Relaxed structures from a DFT study of these cases:
- a 2-atom Ni cluster on Ru(0001), with a quarter layer of O in hcp hollows (2×2)
- a single Ni adatom on Ru(0001), with a quarter layer of O in hcp hollows (2×2)
- a 3-atom Ni cluster on Ru(0001), with a quarter layer of O in hcp hollows (2×2)
- a 4-atom Ni cluster on Ru(0001), with a quarter layer of O in hcp hollows (2×2)
- a 5-atom Ni cluster on Ru(0001), with a quarter layer of O in hcp hollows (2×2)
- a 6-atom Ni cluster on Ru(0001), with a quarter layer of O in hcp hollows (2×2)

They can include metastable forms and reference structures, such as a clean host or a free molecule. Learned potentials proposed many of the starting structures, and made any amorphous part.

A slab (Ni4O4Ru64, net moment 6.3 μB), relaxed in r2SCAN+rVV10 with the first 32 atoms held:
72
Lattice="10.788 0 0 -5.394 9.3427 0 0 0 26" pbc="T T F"
Ru -0.004 1.56 2
Ru 2.693 1.56 2
Ru 5.39 1.56 2
Ru 8.087 1.56 2
Ru -1.353 3.896 2
Ru 1.344 3.896 2
Ru 4.041 3.896 2
Ru 6.738 3.896 2
Ru -2.701 6.231 2
Ru -0.004 6.231 2
Ru 2.693 6.231 2
Ru 5.39 6.231 2
Ru -4.05 8.567 2
Ru -1.353 8.567 2
Ru 1.344 8.567 2
Ru 4.041 8.567 2
Ru 1.344 0.781 4.126
Ru 4.041 0.781 4.126
Ru 6.738 0.781 4.126
Ru 9.435 0.781 4.126
Ru -0.004 3.117 4.126
Ru 2.693 3.117 4.126
Ru 5.39 3.117 4.126
Ru 8.087 3.117 4.126
Ru -1.353 5.453 4.126
Ru 1.344 5.453 4.126
Ru 4.041 5.453 4.126
Ru 6.738 5.453 4.126
Ru -2.701 7.788 4.126
Ru -0.004 7.788 4.126
Ru 2.693 7.788 4.126
Ru 5.39 7.788 4.126
Ru 2.693 1.529 6.23
Ru -0.016 1.566 6.223
Ru 5.402 1.567 6.223
Ru -2.701 6.231 6.217
Ru 2.693 6.233 6.226
Ru 8.087 1.529 6.265
Ru -1.336 3.913 6.259
Ru 1.316 3.912 6.251
Ru 4.07 3.912 6.251
Ru 6.721 3.913 6.258
Ru -0.012 6.212 6.265
Ru 5.398 6.212 6.265
Ru -4.029 8.567 6.262
Ru -1.373 8.567 6.261
Ru 1.368 8.577 6.271
Ru 4.018 8.577 6.27
Ru 2.693 3.118 8.298
Ru 8.086 3.112 8.261
Ru -0.001 7.79 8.277
Ru 5.387 7.79 8.276
Ru 1.39 0.727 8.362
Ru 3.994 0.726 8.362
Ru 6.822 0.73 8.373
Ru 9.352 0.73 8.374
Ru -0.023 3.219 8.377
Ru 5.409 3.218 8.377
Ru -1.278 5.414 8.365
Ru 1.254 5.417 8.382
Ru 4.13 5.419 8.381
Ru 6.661 5.413 8.365
Ru -2.701 7.879 8.406
Ru 2.693 7.876 8.381
O -2.704 6.197 9.508
O -0.078 1.6 9.61
O 5.463 1.599 9.61
O 2.691 6.215 9.631
Ni 2.693 0.279 10.367
Ni 1.527 2.382 10.389
Ni 3.859 2.382 10.39
Ni 2.695 4.435 10.356

A slab (Ni4O4Ru64, net moment 5.9 μB), relaxed in r2SCAN+rVV10 with the first 32 atoms held:
72
Lattice="10.788 0 0 -5.394 9.3427 0 0 0 26" pbc="T T F"
Ru -0.004 1.56 2
Ru 2.693 1.56 2
Ru 5.39 1.56 2
Ru 8.087 1.56 2
Ru -1.353 3.896 2
Ru 1.344 3.896 2
Ru 4.041 3.896 2
Ru 6.738 3.896 2
Ru -2.701 6.231 2
Ru -0.004 6.231 2
Ru 2.693 6.231 2
Ru 5.39 6.231 2
Ru -4.05 8.567 2
Ru -1.353 8.567 2
Ru 1.344 8.567 2
Ru 4.041 8.567 2
Ru 1.344 0.781 4.126
Ru 4.041 0.781 4.126
Ru 6.738 0.781 4.126
Ru 9.435 0.781 4.126
Ru -0.004 3.117 4.126
Ru 2.693 3.117 4.126
Ru 5.39 3.117 4.126
Ru 8.087 3.117 4.126
Ru -1.353 5.453 4.126
Ru 1.344 5.453 4.126
Ru 4.041 5.453 4.126
Ru 6.738 5.453 4.126
Ru -2.701 7.788 4.126
Ru -0.004 7.788 4.126
Ru 2.693 7.788 4.126
Ru 5.39 7.788 4.126
Ru -0.004 1.562 6.228
Ru 5.39 1.56 6.222
Ru -2.699 6.23 6.228
Ru 2.69 6.23 6.228
Ru 5.389 6.195 6.249
Ru -4.019 8.585 6.248
Ru 4.01 8.585 6.248
Ru 2.699 1.539 6.262
Ru 8.079 1.539 6.262
Ru -1.329 3.909 6.27
Ru 1.32 3.909 6.27
Ru 4.063 3.9 6.262
Ru 6.717 3.9 6.261
Ru -0.004 6.204 6.271
Ru -1.367 8.583 6.261
Ru 1.358 8.583 6.262
Ru 2.686 3.121 8.27
Ru 8.094 3.121 8.27
Ru -0.004 7.78 8.27
Ru 5.39 7.788 8.256
Ru 1.431 0.749 8.379
Ru 3.959 0.734 8.364
Ru 6.82 0.734 8.364
Ru 9.349 0.75 8.379
Ru -0.004 3.207 8.382
Ru 5.39 3.211 8.364
Ru -1.274 5.407 8.382
Ru 1.266 5.408 8.382
Ru 4.112 5.393 8.38
Ru 6.668 5.394 8.379
Ru -2.686 7.879 8.379
Ru 2.677 7.879 8.379
O 5.39 1.56 9.48
O -0.004 1.554 9.63
O -2.705 6.234 9.63
O 2.698 6.234 9.63
Ni 4.204 7.104 10.378
Ni 6.576 7.104 10.378
Ni 5.39 9.158 10.379
Ni 5.39 7.788 12.184

A slab (Ni4O4Ru64, net moment 5.7 μB), relaxed in r2SCAN+rVV10 with the first 32 atoms held:
72
Lattice="10.788 0 0 -5.394 9.3427 0 0 0 26" pbc="T T F"
Ru -0.004 1.56 2
Ru 2.693 1.56 2
Ru 5.39 1.56 2
Ru 8.087 1.56 2
Ru -1.353 3.896 2
Ru 1.344 3.896 2
Ru 4.041 3.896 2
Ru 6.738 3.896 2
Ru -2.701 6.231 2
Ru -0.004 6.231 2
Ru 2.693 6.231 2
Ru 5.39 6.231 2
Ru -4.05 8.567 2
Ru -1.353 8.567 2
Ru 1.344 8.567 2
Ru 4.041 8.567 2
Ru 1.344 0.781 4.126
Ru 4.041 0.781 4.126
Ru 6.738 0.781 4.126
Ru 9.435 0.781 4.126
Ru -0.004 3.117 4.126
Ru 2.693 3.117 4.126
Ru 5.39 3.117 4.126
Ru 8.087 3.117 4.126
Ru -1.353 5.453 4.126
Ru 1.344 5.453 4.126
Ru 4.041 5.453 4.126
Ru 6.738 5.453 4.126
Ru -2.701 7.788 4.126
Ru -0.004 7.788 4.126
Ru 2.693 7.788 4.126
Ru 5.39 7.788 4.126
Ru -0.006 1.553 6.218
Ru 2.677 1.552 6.241
Ru 5.379 1.556 6.233
Ru 4.033 3.918 6.247
Ru 6.731 3.924 6.248
Ru -2.707 6.233 6.214
Ru 2.696 6.234 6.228
Ru 1.365 8.548 6.238
Ru -1.368 8.563 6.25
Ru 8.114 1.542 6.252
Ru -1.337 3.904 6.278
Ru 1.332 3.906 6.284
Ru -0.002 6.212 6.275
Ru 5.396 6.202 6.278
Ru -4.03 8.576 6.271
Ru 4.022 8.586 6.274
Ru 6.767 0.724 8.298
Ru 3.972 0.782 8.331
Ru 2.733 3.091 8.284
Ru 8.082 3.114 8.303
Ru 5.35 3.158 8.291
Ru 0.011 7.821 8.296
Ru 5.399 7.789 8.281
Ru 1.411 0.742 8.363
Ru 9.376 0.745 8.415
Ru -0.001 3.212 8.378
Ru -1.276 5.406 8.384
Ru 1.26 5.412 8.379
Ru 4.118 5.412 8.37
Ru 6.68 5.417 8.42
Ru -2.704 7.858 8.395
Ru 2.697 7.871 8.367
O 0.047 1.576 9.528
O 2.696 6.23 9.495
O -2.679 6.236 9.562
Ni 5.408 1.484 10.232
Ni 7.841 1.599 10.285
Ni 6.609 3.631 10.287
Ni -1.101 8.732 10.261
O 6.592 2.234 11.459

A slab (Ni4O4Ru64, net moment 2.2 μB), relaxed in RPBE with the first 32 atoms held:
72
Lattice="10.788 0 0 -5.394 9.3427 0 0 0 26" pbc="T T F"
Ru -0.004 1.56 2
Ru 2.693 1.56 2
Ru 5.39 1.56 2
Ru 8.087 1.56 2
Ru -1.353 3.896 2
Ru 1.344 3.896 2
Ru 4.041 3.896 2
Ru 6.738 3.896 2
Ru -2.701 6.231 2
Ru -0.004 6.231 2
Ru 2.693 6.231 2
Ru 5.39 6.231 2
Ru -4.05 8.567 2
Ru -1.353 8.567 2
Ru 1.344 8.567 2
Ru 4.041 8.567 2
Ru 1.344 0.781 4.126
Ru 4.041 0.781 4.126
Ru 6.738 0.781 4.126
Ru 9.435 0.781 4.126
Ru -0.004 3.117 4.126
Ru 2.693 3.117 4.126
Ru 5.39 3.117 4.126
Ru 8.087 3.117 4.126
Ru -1.353 5.453 4.126
Ru 1.344 5.453 4.126
Ru 4.041 5.453 4.126
Ru 6.738 5.453 4.126
Ru -2.701 7.788 4.126
Ru -0.004 7.788 4.126
Ru 2.693 7.788 4.126
Ru 5.39 7.788 4.126
Ru 2.693 1.539 6.296
Ru 8.087 1.535 6.311
Ru -0.014 1.564 6.266
Ru 5.399 1.564 6.266
Ru -1.338 3.911 6.311
Ru 1.326 3.908 6.315
Ru 4.06 3.908 6.315
Ru 6.724 3.911 6.311
Ru -2.701 6.229 6.254
Ru -0.012 6.216 6.32
Ru 2.693 6.234 6.265
Ru 5.398 6.216 6.32
Ru -4.032 8.566 6.32
Ru -1.37 8.566 6.32
Ru 1.363 8.575 6.318
Ru 4.022 8.575 6.318
Ru 8.087 3.112 8.348
Ru 2.693 3.118 8.404
Ru 0.004 7.79 8.367
Ru 5.382 7.79 8.367
Ru 1.379 0.729 8.469
Ru 4.007 0.729 8.468
Ru 6.81 0.739 8.453
Ru 9.364 0.74 8.453
Ru -0.025 3.202 8.475
Ru 5.41 3.203 8.475
Ru -1.286 5.415 8.458
Ru 1.27 5.432 8.479
Ru 4.116 5.432 8.479
Ru 6.672 5.416 8.458
Ru -2.701 7.857 8.506
Ru 2.693 7.87 8.461
O -2.7 6.184 9.662
O -0.109 1.601 9.773
O 5.495 1.601 9.774
O 2.694 6.242 9.795
Ni 2.693 0.183 10.499
Ni 1.511 2.373 10.538
Ni 3.875 2.373 10.537
Ni 2.692 4.456 10.513

A slab (Ni4O4Ru64, net moment 2.8 μB), relaxed in RPBE with the first 32 atoms held:
72
Lattice="10.788 0 0 -5.394 9.3427 0 0 0 26" pbc="T T F"
Ru -0.004 1.56 2
Ru 2.693 1.56 2
Ru 5.39 1.56 2
Ru 8.087 1.56 2
Ru -1.353 3.896 2
Ru 1.344 3.896 2
Ru 4.041 3.896 2
Ru 6.738 3.896 2
Ru -2.701 6.231 2
Ru -0.004 6.231 2
Ru 2.693 6.231 2
Ru 5.39 6.231 2
Ru -4.05 8.567 2
Ru -1.353 8.567 2
Ru 1.344 8.567 2
Ru 4.041 8.567 2
Ru 1.344 0.781 4.126
Ru 4.041 0.781 4.126
Ru 6.738 0.781 4.126
Ru 9.435 0.781 4.126
Ru -0.004 3.117 4.126
Ru 2.693 3.117 4.126
Ru 5.39 3.117 4.126
Ru 8.087 3.117 4.126
Ru -1.353 5.453 4.126
Ru 1.344 5.453 4.126
Ru 4.041 5.453 4.126
Ru 6.738 5.453 4.126
Ru -2.701 7.788 4.126
Ru -0.004 7.788 4.126
Ru 2.693 7.788 4.126
Ru 5.39 7.788 4.126
Ru 2.698 1.541 6.315
Ru 8.081 1.541 6.315
Ru -0.004 1.561 6.267
Ru 5.39 1.56 6.263
Ru -1.334 3.906 6.315
Ru 1.325 3.906 6.315
Ru 4.06 3.9 6.315
Ru 6.72 3.9 6.315
Ru -2.7 6.231 6.267
Ru -0.004 6.209 6.316
Ru 2.692 6.231 6.267
Ru 5.39 6.204 6.309
Ru -4.026 8.58 6.309
Ru -1.366 8.581 6.315
Ru 1.358 8.581 6.315
Ru 4.018 8.58 6.308
Ru 2.686 3.121 8.358
Ru 8.093 3.121 8.358
Ru -0.004 7.781 8.359
Ru 5.39 7.788 8.375
Ru 3.967 0.739 8.461
Ru 6.812 0.738 8.461
Ru 1.416 0.757 8.48
Ru 9.363 0.757 8.479
Ru -0.004 3.197 8.464
Ru 5.39 3.203 8.461
Ru -1.283 5.412 8.465
Ru 1.275 5.412 8.465
Ru 4.098 5.402 8.48
Ru 6.682 5.402 8.48
Ru -2.686 7.862 8.48
Ru 2.678 7.862 8.48
O 5.39 1.56 9.632
O -0.004 1.581 9.789
O -2.683 6.22 9.789
O 2.674 6.22 9.789
Ni 4.188 7.094 10.564
Ni 6.592 7.094 10.564
Ni 5.39 9.177 10.564
Ni 5.39 7.788 12.423

A slab (Ni5O4Ru64, net moment 6.9 μB), relaxed in r2SCAN+rVV10 with the first 32 atoms held:
73
Lattice="10.788 0 0 -5.394 9.3427 0 0 0 26" pbc="T T F"
Ru -0.004 1.56 2
Ru 2.693 1.56 2
Ru 5.39 1.56 2
Ru 8.087 1.56 2
Ru -1.353 3.896 2
Ru 1.344 3.896 2
Ru 4.041 3.896 2
Ru 6.738 3.896 2
Ru -2.701 6.231 2
Ru -0.004 6.231 2
Ru 2.693 6.231 2
Ru 5.39 6.231 2
Ru -4.05 8.567 2
Ru -1.353 8.567 2
Ru 1.344 8.567 2
Ru 4.041 8.567 2
Ru 1.344 0.781 4.126
Ru 4.041 0.781 4.126
Ru 6.738 0.781 4.126
Ru 9.435 0.781 4.126
Ru -0.004 3.117 4.126
Ru 2.693 3.117 4.126
Ru 5.39 3.117 4.126
Ru 8.087 3.117 4.126
Ru -1.353 5.453 4.126
Ru 1.344 5.453 4.126
Ru 4.041 5.453 4.126
Ru 6.738 5.453 4.126
Ru -2.701 7.788 4.126
Ru -0.004 7.788 4.126
Ru 2.693 7.788 4.126
Ru 5.39 7.788 4.126
Ru -0.004 1.572 6.216
Ru 5.39 1.56 6.214
Ru -2.7 6.218 6.223
Ru 2.692 6.218 6.223
Ru -4.026 8.581 6.236
Ru 4.018 8.581 6.235
Ru 2.702 1.538 6.259
Ru 8.078 1.538 6.259
Ru -1.329 3.912 6.264
Ru 1.321 3.912 6.264
Ru 4.064 3.902 6.261
Ru 6.716 3.902 6.26
Ru -0.004 6.207 6.27
Ru 5.39 6.2 6.257
Ru -1.363 8.585 6.263
Ru 1.355 8.585 6.264
Ru 2.69 3.118 8.268
Ru 8.09 3.119 8.268
Ru -0.005 7.786 8.282
Ru 5.39 7.786 8.307
Ru 3.97 0.733 8.406
Ru 6.809 0.734 8.406
Ru 1.421 0.764 8.368
Ru 9.358 0.764 8.369
Ru -0.004 3.221 8.365
Ru 5.39 3.191 8.364
Ru -1.272 5.408 8.375
Ru 1.263 5.407 8.375
Ru 4.121 5.384 8.382
Ru 6.657 5.383 8.382
Ru -2.679 7.856 8.366
Ru 2.67 7.856 8.366
O 5.389 1.591 9.533
O -0.005 1.641 9.599
O -2.713 6.156 9.619
O 2.703 6.157 9.619
Ni 4.198 7.156 10.392
Ni 6.583 7.157 10.393
Ni -2.96 9.204 10.377
Ni 2.953 9.203 10.378
Ni 5.391 9.199 10.409

A slab (Ni5O4Ru64, net moment 7.2 μB), relaxed in r2SCAN+rVV10 with the first 32 atoms held:
73
Lattice="10.788 0 0 -5.394 9.3427 0 0 0 26" pbc="T T F"
Ru -0.004 1.56 2
Ru 2.693 1.56 2
Ru 5.39 1.56 2
Ru 8.087 1.56 2
Ru -1.353 3.896 2
Ru 1.344 3.896 2
Ru 4.041 3.896 2
Ru 6.738 3.896 2
Ru -2.701 6.231 2
Ru -0.004 6.231 2
Ru 2.693 6.231 2
Ru 5.39 6.231 2
Ru -4.05 8.567 2
Ru -1.353 8.567 2
Ru 1.344 8.567 2
Ru 4.041 8.567 2
Ru 1.344 0.781 4.126
Ru 4.041 0.781 4.126
Ru 6.738 0.781 4.126
Ru 9.435 0.781 4.126
Ru -0.004 3.117 4.126
Ru 2.693 3.117 4.126
Ru 5.39 3.117 4.126
Ru 8.087 3.117 4.126
Ru -1.353 5.453 4.126
Ru 1.344 5.453 4.126
Ru 4.041 5.453 4.126
Ru 6.738 5.453 4.126
Ru -2.701 7.788 4.126
Ru -0.004 7.788 4.126
Ru 2.693 7.788 4.126
Ru 5.39 7.788 4.126
Ru 5.389 1.548 6.224
Ru -0.007 1.558 6.229
Ru 1.311 3.914 6.25
Ru 4.068 3.91 6.231
Ru -2.701 6.231 6.217
Ru 2.683 6.237 6.224
Ru 2.692 1.521 6.25
Ru 8.09 1.534 6.271
Ru -1.342 3.909 6.264
Ru 6.726 3.916 6.266
Ru -0.01 6.207 6.252
Ru 5.401 6.21 6.267
Ru -4.032 8.569 6.264
Ru -1.377 8.573 6.251
Ru 1.371 8.582 6.262
Ru 4.02 8.582 6.27
Ru 2.679 3.108 8.261
Ru 8.087 3.111 8.278
Ru -0.002 7.79 8.257
Ru 5.385 7.791 8.278
Ru 1.415 0.723 8.387
Ru 3.959 0.717 8.381
Ru 6.823 0.732 8.371
Ru 9.359 0.737 8.386
Ru -0.019 3.209 8.387
Ru 5.41 3.178 8.359
Ru -1.283 5.408 8.363
Ru 1.247 5.413 8.381
Ru 4.103 5.44 8.358
Ru 6.645 5.399 8.419
Ru -2.705 7.874 8.364
Ru 2.693 7.887 8.372
O -2.683 6.245 9.503
O 5.399 1.471 9.609
O 0.015 1.573 9.639
O 2.62 6.283 9.61
Ni 1.569 2.467 10.365
Ni 3.948 2.458 10.395
Ni 2.747 4.532 10.393
Ni 5.131 4.526 10.459
Ni 3.823 3.77 12.229

A slab (Ni5O4Ru64, net moment 6.8 μB), relaxed in r2SCAN+rVV10 with the first 32 atoms held:
73
Lattice="10.788 0 0 -5.394 9.3427 0 0 0 26" pbc="T T F"
Ru -0.004 1.56 2
Ru 2.693 1.56 2
Ru 5.39 1.56 2
Ru 8.087 1.56 2
Ru -1.353 3.896 2
Ru 1.344 3.896 2
Ru 4.041 3.896 2
Ru 6.738 3.896 2
Ru -2.701 6.231 2
Ru -0.004 6.231 2
Ru 2.693 6.231 2
Ru 5.39 6.231 2
Ru -4.05 8.567 2
Ru -1.353 8.567 2
Ru 1.344 8.567 2
Ru 4.041 8.567 2
Ru 1.344 0.781 4.126
Ru 4.041 0.781 4.126
Ru 6.738 0.781 4.126
Ru 9.435 0.781 4.126
Ru -0.004 3.117 4.126
Ru 2.693 3.117 4.126
Ru 5.39 3.117 4.126
Ru 8.087 3.117 4.126
Ru -1.353 5.453 4.126
Ru 1.344 5.453 4.126
Ru 4.041 5.453 4.126
Ru 6.738 5.453 4.126
Ru -2.701 7.788 4.126
Ru -0.004 7.788 4.126
Ru 2.693 7.788 4.126
Ru 5.39 7.788 4.126
Ru -0.004 1.547 6.223
Ru 8.086 1.523 6.248
Ru 5.386 1.561 6.228
Ru -1.328 3.912 6.232
Ru 6.706 3.915 6.248
Ru -2.715 6.242 6.224
Ru 2.69 6.232 6.22
Ru 2.696 1.535 6.27
Ru 1.332 3.916 6.263
Ru 4.053 3.912 6.265
Ru 0.006 6.211 6.263
Ru 5.382 6.207 6.252
Ru -4.022 8.584 6.263
Ru -1.372 8.584 6.27
Ru 1.363 8.572 6.265
Ru 4.017 8.575 6.252
Ru 2.693 3.112 8.277
Ru 8.071 3.109 8.255
Ru -0.009 7.792 8.277
Ru 5.396 7.792 8.257
Ru 1.428 0.737 8.373
Ru 3.971 0.742 8.385
Ru 6.812 0.726 8.386
Ru 9.359 0.719 8.378
Ru 0.017 3.184 8.365
Ru 5.377 3.214 8.386
Ru -1.287 5.441 8.365
Ru 1.257 5.404 8.415
Ru 4.113 5.408 8.363
Ru 6.645 5.42 8.377
Ru -2.699 7.886 8.373
Ru 2.689 7.878 8.364
O 2.718 6.249 9.502
O 0.002 1.482 9.619
O 5.426 1.583 9.646
O -2.768 6.279 9.62
Ni 9.323 2.444 10.377
Ni 6.94 2.456 10.414
Ni -0.282 4.517 10.405
Ni 8.119 4.528 10.377
Ni 8.254 3.216 12.202

A slab (Ni5O4Ru64, net moment 6.8 μB), relaxed in r2SCAN+rVV10 with the first 32 atoms held:
73
Lattice="10.788 0 0 -5.394 9.3427 0 0 0 26" pbc="T T F"
Ru -0.004 1.56 2
Ru 2.693 1.56 2
Ru 5.39 1.56 2
Ru 8.087 1.56 2
Ru -1.353 3.896 2
Ru 1.344 3.896 2
Ru 4.041 3.896 2
Ru 6.738 3.896 2
Ru -2.701 6.231 2
Ru -0.004 6.231 2
Ru 2.693 6.231 2
Ru 5.39 6.231 2
Ru -4.05 8.567 2
Ru -1.353 8.567 2
Ru 1.344 8.567 2
Ru 4.041 8.567 2
Ru 1.344 0.781 4.126
Ru 4.041 0.781 4.126
Ru 6.738 0.781 4.126
Ru 9.435 0.781 4.126
Ru -0.004 3.117 4.126
Ru 2.693 3.117 4.126
Ru 5.39 3.117 4.126
Ru 8.087 3.117 4.126
Ru -1.353 5.453 4.126
Ru 1.344 5.453 4.126
Ru 4.041 5.453 4.126
Ru 6.738 5.453 4.126
Ru -2.701 7.788 4.126
Ru -0.004 7.788 4.126
Ru 2.693 7.788 4.126
Ru 5.39 7.788 4.126
Ru -0.002 1.552 6.221
Ru 5.386 1.563 6.221
Ru -1.346 3.876 6.234
Ru 6.721 3.882 6.225
Ru -2.715 6.234 6.229
Ru 2.696 6.235 6.215
Ru -4.056 8.578 6.248
Ru 2.695 1.536 6.275
Ru 8.087 1.549 6.273
Ru 1.346 3.909 6.256
Ru 4.057 3.903 6.277
Ru 0.014 6.232 6.251
Ru 5.38 6.229 6.253
Ru -1.341 8.58 6.251
Ru 1.349 8.569 6.273
Ru 4.031 8.571 6.251
Ru 2.684 3.112 8.288
Ru 8.079 3.173 8.334
Ru -1.316 5.436 8.302
Ru 6.684 5.41 8.327
Ru -0.062 7.749 8.336
Ru -2.697 7.844 8.331
Ru 5.437 7.768 8.317
Ru 1.411 0.74 8.375
Ru 3.947 0.725 8.373
Ru 6.814 0.73 8.38
Ru 9.352 0.723 8.386
Ru 0.04 3.178 8.363
Ru 5.393 3.211 8.368
Ru 1.282 5.41 8.386
Ru 4.117 5.407 8.371
Ru 2.692 7.874 8.371
O 5.368 1.552 9.474
O 2.722 6.245 9.501
O -0.027 1.502 9.623
Ni -1.409 2.71 10.345
Ni -0.213 4.766 10.337
Ni -3.944 6.901 10.258
Ni -1.517 6.862 10.342
Ni -2.668 4.748 10.415
O -2.812 6.237 11.498

A slab (Ni5O4Ru64, net moment 2.6 μB), relaxed in RPBE with the first 32 atoms held:
73
Lattice="10.788 0 0 -5.394 9.3427 0 0 0 26" pbc="T T F"
Ru -0.004 1.56 2
Ru 2.693 1.56 2
Ru 5.39 1.56 2
Ru 8.087 1.56 2
Ru -1.353 3.896 2
Ru 1.344 3.896 2
Ru 4.041 3.896 2
Ru 6.738 3.896 2
Ru -2.701 6.231 2
Ru -0.004 6.231 2
Ru 2.693 6.231 2
Ru 5.39 6.231 2
Ru -4.05 8.567 2
Ru -1.353 8.567 2
Ru 1.344 8.567 2
Ru 4.041 8.567 2
Ru 1.344 0.781 4.126
Ru 4.041 0.781 4.126
Ru 6.738 0.781 4.126
Ru 9.435 0.781 4.126
Ru -0.004 3.117 4.126
Ru 2.693 3.117 4.126
Ru 5.39 3.117 4.126
Ru 8.087 3.117 4.126
Ru -1.353 5.453 4.126
Ru 1.344 5.453 4.126
Ru 4.041 5.453 4.126
Ru 6.738 5.453 4.126
Ru -2.701 7.788 4.126
Ru -0.004 7.788 4.126
Ru 2.693 7.788 4.126
Ru 5.39 7.788 4.126
Ru 5.39 1.561 6.248
Ru 2.701 1.54 6.315
Ru 8.079 1.54 6.315
Ru -0.004 1.571 6.259
Ru -1.335 3.909 6.312
Ru 1.327 3.909 6.312
Ru 4.061 3.899 6.313
Ru 6.719 3.899 6.313
Ru -2.7 6.22 6.262
Ru -0.004 6.214 6.32
Ru 2.691 6.22 6.262
Ru 5.39 6.209 6.319
Ru -4.033 8.576 6.3
Ru -1.36 8.583 6.323
Ru 1.352 8.583 6.323
Ru 4.025 8.576 6.3
Ru 2.69 3.12 8.358
Ru 8.09 3.12 8.358
Ru -0.004 3.207 8.444
Ru -0.004 7.784 8.378
Ru 5.39 7.784 8.407
Ru 3.98 0.745 8.511
Ru 6.799 0.745 8.511
Ru 1.41 0.77 8.472
Ru 9.37 0.77 8.472
Ru 5.39 3.183 8.458
Ru -1.283 5.414 8.457
Ru 1.275 5.414 8.457
Ru 4.107 5.391 8.479
Ru 6.673 5.391 8.479
Ru -2.678 7.844 8.476
Ru 2.67 7.844 8.476
O 5.39 1.602 9.69
O -0.004 1.66 9.754
O -2.703 6.133 9.784
O 2.694 6.133 9.784
Ni 4.188 7.135 10.545
Ni 6.591 7.135 10.545
Ni -2.897 9.236 10.508
Ni 2.888 9.236 10.508
Ni 5.39 9.2 10.565

A slab (Ni5O4Ru64, net moment 3.6 μB), relaxed in RPBE with the first 32 atoms held:
73
Lattice="10.788 0 0 -5.394 9.3427 0 0 0 26" pbc="T T F"
Ru -0.004 1.56 2
Ru 2.693 1.56 2
Ru 5.39 1.56 2
Ru 8.087 1.56 2
Ru -1.353 3.896 2
Ru 1.344 3.896 2
Ru 4.041 3.896 2
Ru 6.738 3.896 2
Ru -2.701 6.231 2
Ru -0.004 6.231 2
Ru 2.693 6.231 2
Ru 5.39 6.231 2
Ru -4.05 8.567 2
Ru -1.353 8.567 2
Ru 1.344 8.567 2
Ru 4.041 8.567 2
Ru 1.344 0.781 4.126
Ru 4.041 0.781 4.126
Ru 6.738 0.781 4.126
Ru 9.435 0.781 4.126
Ru -0.004 3.117 4.126
Ru 2.693 3.117 4.126
Ru 5.39 3.117 4.126
Ru 8.087 3.117 4.126
Ru -1.353 5.453 4.126
Ru 1.344 5.453 4.126
Ru 4.041 5.453 4.126
Ru 6.738 5.453 4.126
Ru -2.701 7.788 4.126
Ru -0.004 7.788 4.126
Ru 2.693 7.788 4.126
Ru 5.39 7.788 4.126
Ru 2.692 1.534 6.309
Ru 8.091 1.54 6.318
Ru -0.005 1.559 6.268
Ru 5.389 1.55 6.266
Ru -1.343 3.908 6.32
Ru 1.321 3.908 6.309
Ru 4.061 3.907 6.296
Ru 6.728 3.913 6.324
Ru -2.701 6.231 6.255
Ru -0.01 6.209 6.303
Ru 2.684 6.235 6.266
Ru 5.4 6.214 6.325
Ru -4.034 8.569 6.321
Ru -1.375 8.572 6.303
Ru 1.365 8.579 6.307
Ru 4.026 8.58 6.318
Ru -0.003 7.789 8.344
Ru 2.686 3.113 8.377
Ru 8.088 3.109 8.37
Ru 5.384 7.793 8.37
Ru 1.402 0.732 8.489
Ru 3.973 0.725 8.48
Ru 6.81 0.739 8.45
Ru 9.366 0.741 8.467
Ru -0.018 3.191 8.489
Ru 5.412 3.167 8.465
Ru -1.288 5.413 8.46
Ru 1.262 5.421 8.48
Ru 4.096 5.446 8.465
Ru 6.66 5.407 8.53
Ru -2.703 7.864 8.46
Ru 2.692 7.871 8.45
O -2.668 6.25 9.66
O 5.41 1.444 9.769
O 0.004 1.565 9.802
O 2.603 6.306 9.77
Ni 1.551 2.458 10.545
Ni 3.951 2.429 10.554
Ni 5.172 4.548 10.589
Ni 2.726 4.55 10.554
Ni 3.827 3.772 12.422
